Relaxed point defects in CdTeI6 (R3)

Each is one defect in a periodic cell, named by the atoms that it adds and removes. Nearby atoms may have rearranged, and its site needn't be the most stable one. Unless it was free, the lattice is the bulk crystal's, which may come from another functional.

Te in place of one I atom (Cd6I35Te7, charge -2, atomic moments summing to 0.7 μB), relaxed in r2SCAN+rVV10:
48
Lattice="3.656 10.5541 -6.823 10.9681 2.1108 6.823 10.9681 -2.1108 -6.823" pbc="T T T"
Cd 14.639 8.601 -10.424
I 13.501 6.354 -8.563
I 16.991 8.49 -8.553
I 13.357 2.203 -8.461
I 9.436 8.279 -8.285
I 8.698 2.234 -5.361
Te 12.177 0.068 -5.197
I 15.784 2.08 -5.175
I 15.844 6.258 -5.204
I 4.905 8.363 -5.162
I 19.39 8.396 -5.222
I 8.522 10.583 -5.17
I 19.494 4.241 -5.142
I 12.186 4.324 -5.126
I 8.561 6.366 -5.053
I 12.126 8.483 -5.06
I 23.065 10.51 -5.084
I 15.86 10.635 -5.101
Te 14.366 -0.001 -3.584
Cd 7.433 4.048 -3.567
Te 18.221 6.349 -3.452
Te 7.324 -0.05 -3.352
Cd 14.602 4.149 -3.386
Cd 21.927 4.263 -3.403
Te 3.711 6.338 -3.4
Te 10.969 6.368 -3.357
Cd 18.338 10.578 -3.413
Cd 10.839 10.703 -3.34
I 20.671 6.395 -1.785
I 16.949 8.362 -1.757
I 6.197 2.113 -1.685
I 17.05 4.229 -1.709
I 6.106 6.227 -1.714
I 13.393 6.307 -1.658
I 13.399 10.611 -1.652
I 9.658 -0.129 -1.568
I 2.366 -0.032 -1.605
I 13.434 2.131 -1.609
I 20.742 2.133 -1.614
I 9.754 4.256 -1.647
I 9.807 8.444 -1.612
I 17.049 -0.064 -1.547
I 8.576 2.139 1.713
I 15.904 2.12 1.723
I 15.849 6.328 1.677
I 12.256 8.422 1.665
I 12.184 4.218 1.761
Te 10.957 2.132 3.495

Te in place of one I atom (Cd6I35Te7, charge -4, atomic moments summing to 2 μB), loosely relaxed in r2SCAN+rVV10:
48
Lattice="3.656 10.5541 -6.823 10.9681 2.1108 6.823 10.9681 -2.1108 -6.823" pbc="T T T"
Cd 14.757 8.33 -10.577
I 13.537 6.342 -8.615
I 17.075 8.371 -8.632
I 9.664 4.365 -8.524
I 9.355 8.322 -8.366
I 13.198 2.101 -8.151
I 5.026 8.477 -5.473
I 16.084 10.405 -5.338
Te 12.113 0.048 -5.16
I 8.655 2.416 -5.222
I 12.184 4.383 -5.172
I 15.879 6.245 -5.21
I 19.524 8.324 -5.205
I 8.561 10.614 -5.174
I 15.819 2.084 -5.148
I 12.123 8.488 -5.118
I 23.077 10.485 -5.107
I 19.53 4.214 -5.03
I 8.533 6.463 -5.026
Te 14.31 -0.02 -3.606
Cd 18.249 10.646 -3.502
Te 7.411 -0.062 -3.364
Cd 7.339 4.152 -3.432
Cd 14.62 4.178 -3.422
Te 3.663 6.262 -3.429
Te 10.957 6.408 -3.39
Te 18.27 6.378 -3.416
Cd 10.865 10.776 -3.328
Cd 21.908 4.099 -3.093
I 6.194 2.056 -1.669
I 17.011 4.272 -1.679
I 6.102 6.224 -1.702
I 13.396 6.344 -1.691
I 16.943 8.381 -1.746
I 13.359 10.59 -1.703
I 9.751 -0.19 -1.624
I 13.421 2.188 -1.644
I 9.776 4.315 -1.617
I 9.818 8.472 -1.615
I 17.002 -0.045 -1.534
I 20.54 2.259 -1.358
I 8.57 2.11 1.639
I 15.992 2.143 1.683
I 15.804 6.285 1.689
I 12.131 4.236 1.786
I 12.201 8.308 1.795
Te 10.938 2.128 3.434
I 13.33 2.189 5.063

Te in place of one Cd atom (Cd5I36Te7, charge +2), relaxed in r2SCAN+rVV10:
48
Lattice="3.656 10.5541 -6.823 10.9681 2.1108 6.823 10.9681 -2.1108 -6.823" pbc="T T T"
I 12.215 8.433 -11.952
Te 14.635 8.433 -10.185
I 13.362 2.14 -8.521
I 13.435 6.354 -8.458
I 9.701 8.511 -8.523
I 17.027 8.439 -8.447
I 12.196 4.253 -5.167
I 19.417 4.256 -5.198
I 8.589 6.344 -5.178
I 12.209 8.358 -5.162
I 19.446 8.425 -5.188
I 12.191 -0.012 -5.108
I 15.823 2.044 -5.145
I 8.489 2.087 -5.147
I 15.871 6.31 -5.14
I 4.891 8.441 -5.114
I 8.551 10.606 -5.138
I 15.854 10.609 -5.14
Cd 21.827 4.199 -3.511
Cd 11.058 10.487 -3.496
Te 7.198 0.061 -3.419
Te 14.765 0.056 -3.401
Cd 7.436 4.284 -3.443
Cd 14.587 4.309 -3.391
Te 3.642 6.186 -3.409
Te 10.979 6.341 -3.404
Te 18.272 6.323 -3.422
Cd 18.225 10.486 -3.394
I 17.078 -0.032 -1.705
I 6.145 2.106 -1.712
I 13.531 2.119 -1.659
I 20.761 2.115 -1.693
I 9.766 4.261 -1.661
I 17.039 4.29 -1.688
I 20.692 6.291 -1.72
I 9.808 8.446 -1.702
I 17.09 8.408 -1.651
I 13.39 10.613 -1.676
I 9.764 -0.038 -1.625
I 6.033 6.205 -1.639
I 13.342 6.332 -1.644
I 8.597 2.066 1.625
I 15.906 2.104 1.662
I 12.168 4.195 1.676
I 15.838 6.381 1.68
I 12.238 8.417 1.678
Te 10.985 2.12 3.413
I 13.379 2.087 5.139

Te in place of one Cd atom (Cd5I36Te7, charge +1, atomic moments summing to 0.7 μB), relaxed in r2SCAN+rVV10:
48
Lattice="3.656 10.5541 -6.823 10.9681 2.1108 6.823 10.9681 -2.1108 -6.823" pbc="T T T"
Te 14.628 8.434 -10.248
I 17.008 8.499 -8.567
I 13.416 2.027 -8.479
I 9.723 8.488 -8.529
I 13.336 6.068 -8.28
I 12.407 0.239 -5.348
I 19.459 4.271 -5.182
I 8.587 6.347 -5.168
I 12.183 8.37 -5.153
I 19.442 8.414 -5.199
I 23.146 10.534 -5.152
I 8.552 10.624 -5.202
I 15.859 10.597 -5.162
I 8.507 2.077 -5.146
I 15.991 2.142 -5.125
I 4.872 4.284 -5.121
I 15.873 6.342 -5.141
I 4.829 8.443 -5.084
I 12.147 4.199 -5.044
Te 14.719 0.119 -3.546
Cd 7.338 4.28 -3.467
Cd 10.999 10.533 -3.463
Te 7.237 0.042 -3.43
Cd 21.873 4.178 -3.45
Cd 14.613 4.314 -3.392
Te 10.962 6.344 -3.383
Te 18.279 6.325 -3.415
Cd 18.254 10.497 -3.416
Te 3.581 6.224 -3.265
I 17.051 -0.058 -1.71
I 9.761 -0.025 -1.67
I 6.152 2.091 -1.705
I 13.535 2.125 -1.69
I 20.741 2.077 -1.699
I 9.704 4.282 -1.656
I 17.048 4.306 -1.667
I 20.686 6.274 -1.69
I 17.107 8.423 -1.656
I 9.789 8.464 -1.687
I 13.405 10.58 -1.699
I 6.04 6.244 -1.61
I 13.344 6.334 -1.628
I 8.608 2.06 1.621
I 15.902 2.106 1.655
I 12.17 4.182 1.676
I 12.217 8.389 1.739
Te 10.983 2.094 3.398
I 13.376 2.05 5.133
